Relaxed crystal structures

Ti(SeO3)2 (P21/c), relaxed in r2SCAN:
{"group": "P2_1/c", "cell": {"a": 4.772, "b": 8.333, "c": 6.846, "beta": 110.92}, "sites": [["Ti", "2a", 0, 0, 0], ["Se", "4e", 0.3655, 0.1419, 0.6786], ["O", "4e", 0.1003, 0.053, 0.7526], ["O", "4e", 0.26, 0.1615, 0.1715], ["O", "4e", 0.3342, 0.6538, 0.5931]]}

Li2Ti6O13 (C2/m), relaxed in r2SCAN:
{"group": "C2/m", "cell": {"a": 15.377, "b": 3.743, "c": 9.163, "beta": 99.5}, "sites": [["Li", "4i", 0.049, 0, 0.7527], ["Ti", "4i", 0.115, 0, 0.0939], ["Ti", "4i", 0.167, 0, 0.4354], ["Ti", "4i", 0.2295, 0, 0.7711], ["O", "2a", 0, 0, 0], ["O", "4i", 0.0736, 0, 0.2879], ["O", "4i", 0.1292, 0, 0.6129], ["O", "4i", 0.1584, 0, 0.9049], ["O", "4i", 0.2389, 0, 0.2432], ["O", "4i", 0.2958, 0, 0.5725], ["O", "4i", 0.3531, 0, 0.8878]]}

CaTiGeO5 (C2/c), relaxed in r2SCAN:
{"group": "C2/c", "cell": {"a": 6.67, "b": 8.881, "c": 7.133, "beta": 113.68}, "sites": [["Ca", "4e", 0, 0.3256, 0.25], ["Ti", "4a", 0, 0, 0], ["Ge", "4e", 0, 0.6815, 0.25], ["O", "4e", 0, 0.0669, 0.25], ["O", "8f", 0.1055, 0.2088, 0.6065], ["O", "8f", 0.1902, 0.4424, 0.921]]}

Li4TiO4 (Cmcm), relaxed in r2SCAN:
{"group": "Cmcm", "cell": {"a": 7.884, "b": 7.357, "c": 6.12}, "sites": [["Li", "8e", 0.1593, 0, 0], ["Li", "8g", 0.1456, 0.2682, 0.25], ["Ti", "4c", 0, 0.6589, 0.25], ["O", "8f", 0, 0.2031, 0.5016], ["O", "8g", 0.1982, 0.5308, 0.25]]}

K2TiO3 (Cmcm), relaxed in r2SCAN:
{"group": "Cmcm", "cell": {"a": 10.029, "b": 6.955, "c": 5.446}, "sites": [["K", "8g", 0.1624, 0.1482, 0.25], ["Ti", "4c", 0, 0.5852, 0.25], ["O", "4c", 0, 0.8379, 0.25], ["O", "8e", 0.3737, 0, 0]]}

Rb2TiO3 (Cmce), relaxed in r2SCAN:
{"group": "Cmce", "cell": {"a": 6.008, "b": 11.936, "c": 13.338}, "sites": [["Rb", "8f", 0, 0.0578, 0.1368], ["Rb", "8f", 0, 0.131, 0.5738], ["Ti", "8f", 0, 0.2456, 0.33], ["O", "8e", 0.25, 0.2775, 0.25], ["O", "8f", 0, 0.1018, 0.362], ["O", "8f", 0, 0.1684, 0.9378]]}

Na4TiO4 (P-1), relaxed in r2SCAN:
{"group": "P-1", "cell": {"a": 5.728, "b": 5.74, "c": 8.65, "alpha": 81.75, "beta": 71.49, "gamma": 68.33}, "sites": [["Na", "2i", 0.0207, 0.266, 0.4351], ["Na", "2i", 0.1098, 0.7266, 0.1845], ["Na", "2i", 0.2583, 0.2424, 0.0114], ["Na", "2i", 0.4444, 0.2428, 0.6013], ["Ti", "2i", 0.342, 0.72, 0.7579], ["O", "2i", 0.1358, 0.5259, 0.8046], ["O", "2i", 0.2055, 0.9759, 0.6232], ["O", "2i", 0.3336, 0.4719, 0.3643], ["O", "2i", 0.3501, 0.842, 0.9374]]}
